Relaxed surfaces of LaMoN3 (R-3)

Miller indices refer to the conventional cell with roughly a = 5.6 Å, c = 15.7 Å. A slab's termination, or an adsorbate's site, needn't be the most stable one. Unless it was free, the lattice is the bulk crystal's, which may come from another functional.

A (2-1-13) slab (10 La, 10 Mo and 30 N atoms), relaxed in r2SCAN with the first 20 atoms held:
50
Lattice="6.1201 0 0 2.5091 9.265 0 0 0 27.2893" pbc="T T F"
N 3.089 7.428 11.367
Mo 4.416 8.749 11.372
N 4.068 0.113 11.648
N 5.139 4.001 11.681
La 1.369 2.944 12.128
La 7.26 6.321 12.714
N 3.49 5.264 13.161
N 4.561 9.152 13.194
Mo 4.214 0.516 13.47
N 5.54 1.837 13.475
N 3.089 2.456 13.814
Mo 4.416 3.776 13.819
N 6.577 4.406 14.095
N 7.648 8.293 14.128
La 3.878 7.237 14.575
La 1.14 1.349 15.161
N 3.49 0.292 15.608
N 4.561 4.179 15.641
Mo 6.723 4.809 15.917
N 1.929 6.13 15.922
N 6.222 0.962 8.036
La 5.347 6.425 8.09
N 6.353 4.276 8.389
N 7.806 6.515 8.351
N 2.574 2.778 8.638
Mo 1.71 1.126 8.788
N 5.293 8.88 8.772
Mo 1.854 4.801 9.022
La 4.872 2.786 9.343
N 3.98 5.06 9.324
La 7.677 8.536 9.635
N 1.019 0.982 10.62
N 1.856 4.888 10.862
N 5.514 6.848 10.898
Mo 4.186 5.514 11.118
Mo 6.952 8.044 16.171
N 5.624 6.71 16.391
N 3.162 8.67 16.427
N 1.49 3.311 16.669
La 3.461 5.022 17.654
La 3.758 1.507 17.947
N 7.158 8.497 17.966
Mo 3.164 8.756 18.268
Mo 6.919 3.167 18.502
N 5.845 4.678 18.517
N 6.055 1.515 18.651
N 2.276 0.017 18.901
N 3.333 7.043 18.938
La 5.791 7.133 19.199
N 2.407 3.331 19.253

A (2-1-13) slab (10 La, 10 Mo and 30 N atoms), relaxed in r2SCAN with the first 24 atoms held:
50
Lattice="6.1201 0 0 2.5091 9.265 0 0 0 29.4216" pbc="T T F"
Mo 4.214 5.489 12.089
N 5.54 6.809 12.094
N 3.089 7.428 12.433
Mo 4.416 8.749 12.438
N 4.068 0.113 12.714
N 5.139 4.001 12.747
La 1.369 2.944 13.194
La 7.26 6.321 13.78
N 3.49 5.264 14.227
N 4.561 9.152 14.26
Mo 4.214 0.516 14.536
N 5.54 1.837 14.541
N 3.089 2.456 14.88
Mo 4.416 3.776 14.885
N 6.577 4.406 15.161
N 7.648 8.293 15.194
La 3.878 7.237 15.641
La 1.14 1.349 16.228
N 3.49 0.292 16.674
N 4.561 4.179 16.707
Mo 6.723 4.809 16.983
N 1.929 6.13 16.988
N 5.598 6.749 17.328
Mo 6.925 8.069 17.332
La 5.427 6.384 9.015
N 6.252 0.937 9.082
N 6.407 4.245 9.363
N 7.806 6.508 9.386
N 2.626 2.723 9.668
Mo 1.742 1.084 9.837
N 5.291 8.807 9.844
Mo 1.9 4.78 10.032
La 4.926 2.763 10.349
N 4.03 5.061 10.291
La 7.685 8.515 10.706
N 1.035 0.982 11.667
N 1.886 4.864 11.859
N 3.132 8.693 17.562
N 1.474 3.31 17.754
La 3.453 5.042 18.715
La 3.703 1.53 19.072
N 7.108 8.497 19.131
Mo 3.119 8.778 19.39
Mo 6.887 3.209 19.584
N 5.848 4.75 19.577
N 6.004 1.57 19.754
N 3.333 7.05 20.036
N 2.222 0.047 20.058
N 2.377 3.356 20.34
La 5.711 7.174 20.406

A (10-11) slab (6 La, 6 Mo and 18 N atoms), relaxed in r2SCAN:
30
Lattice="5.5418 0 0 -2.7709 5.4569 0 0 0 28.7455" pbc="T T F"
N 2.701 0.446 7.573
La -2.131 4.673 8.083
Mo 3.123 1.167 9.122
N 1.659 2.876 9.088
N -1.303 2.928 9.439
N 4.823 0.426 9.578
Mo 0.376 2.197 10.142
N 1.826 0.503 10.32
La 2.841 4.078 11.351
N 0.616 3.188 11.674
N 5.091 0.829 12.536
La 2.762 0.164 12.691
N -1.608 3.698 13.528
Mo -0.02 2.105 13.769
N 1.651 1.467 14.363
N 1.12 3.99 14.383
Mo 2.791 3.352 14.977
N 4.379 1.759 15.217
La 0.009 5.292 16.054
N -2.32 4.628 16.209
N 2.155 2.269 17.071
La -0.07 1.379 17.395
N 0.945 4.954 18.425
Mo 2.394 3.26 18.603
N -2.052 5.031 19.167
N 4.074 2.529 19.307
Mo -0.352 4.29 19.624
N 1.112 2.581 19.657
La 4.902 0.784 20.662
N 0.07 5.011 21.173

A (20-25) slab (12 La, 12 Mo and 36 N atoms), relaxed in r2SCAN with the first 20 atoms held:
60
Lattice="5.5418 0 0 -2.7709 13.1475 0 0 0 26.2498" pbc="T T F"
Mo 0 0.419 11.629
N 1.626 11.609 11.652
La 2.771 2.671 11.918
N 2.328 5.249 11.931
N 1.183 8.38 12.084
N -1.183 12.075 12.261
N 0.443 2.059 12.414
La 0 4.637 12.427
Mo 2.771 6.889 12.716
N -1.626 8.846 12.693
Mo 0 8.453 13.533
N -1.145 6.495 13.556
N 5.099 0.135 13.835
La 2.771 10.705 13.823
N 3.954 3.266 13.989
N 1.588 6.962 14.165
N 0.443 10.093 14.319
La 0 12.67 14.332
Mo 0 1.775 14.621
N 1.145 3.733 14.598
N -0.328 9.403 7.201
N -0.04 12.663 7.596
N -0.204 2.313 8.013
La -0.639 7.166 8.032
N 3.756 5.005 8.131
Mo 0.266 10.83 8.085
La -2.522 12.809 8.149
N 2.061 10.724 8.445
La 2.932 1.897 8.504
N 0.985 5.665 8.751
Mo 0.025 3.833 9.032
Mo 2.685 5.373 9.553
N -0.593 10.723 9.821
N 1.647 3.434 9.864
N 3.365 7.081 9.911
N 1.204 0.436 10.223
N 4.356 3.801 10.398
La 2.783 9.474 10.463
N 3.901 0.758 10.663
Mo 0.024 12.135 10.922
Mo 2.747 3.206 15.328
N 1.641 1.436 15.587
La -0.012 5.867 15.787
N -1.586 11.541 15.851
N 4.338 1.757 16.026
N -0.594 8.261 16.338
N 3.364 4.618 16.429
N 1.124 11.908 16.385
Mo 0.086 9.968 16.697
Mo 2.746 11.508 17.218
N 1.786 9.676 17.498
La 2.61 0.297 17.746
N 0.71 4.617 17.805
La -0.249 2.532 18.101
N -0.985 10.337 18.119
Mo 2.505 4.511 18.165
La 3.409 8.175 18.218
N -2.566 13.028 18.237
N 2.811 2.679 18.654
N 3.099 5.938 19.048

A (11-20) slab (8 La, 8 Mo and 24 N atoms), relaxed in r2SCAN with the first 16 atoms held:
40
Lattice="6.1201 0 0 1.1019 8.1825 0 0 0 26.318" pbc="T T F"
N 5.663 3.448 11.331
La 4.751 1.037 11.774
Mo 1.704 2.922 11.774
Mo 5.518 5.26 11.774
La 2.471 7.146 11.774
N 1.559 4.735 12.216
N 6.241 7.08 12.919
N 3.031 2.335 12.956
N 0.58 1.757 13.362
N 4.592 5.194 13.399
N 3.154 7.539 14.102
Mo 1.907 1.169 14.544
La 4.98 3.054 14.544
La 2.242 5.128 14.544
Mo 5.315 7.013 14.544
N 4.068 0.643 14.987
N 1.125 2.099 7.957
N 5.631 5.601 8.009
N 3.03 7.359 8.79
La 5.194 2.785 8.925
La 1.872 5.258 8.915
Mo 1.981 1.067 9.137
Mo 5.069 6.796 9.211
N 4.026 0.702 9.283
N 2.658 3.024 10.166
N 6.598 6.612 10.327
N 4.112 5.737 10.575
N 0.876 1.139 10.65
N 2.735 2.952 15.668
N 6.721 6.537 15.743
N 4.235 5.661 15.991
N 0.953 1.067 16.152
N 5.705 3.389 17.035
Mo 5.764 5.478 17.107
Mo 1.63 3.025 17.181
La 4.537 1.306 17.393
La 2.841 7.015 17.403
N 1.683 4.915 17.528
N 5.202 6.673 18.309
N 2.486 1.992 18.361
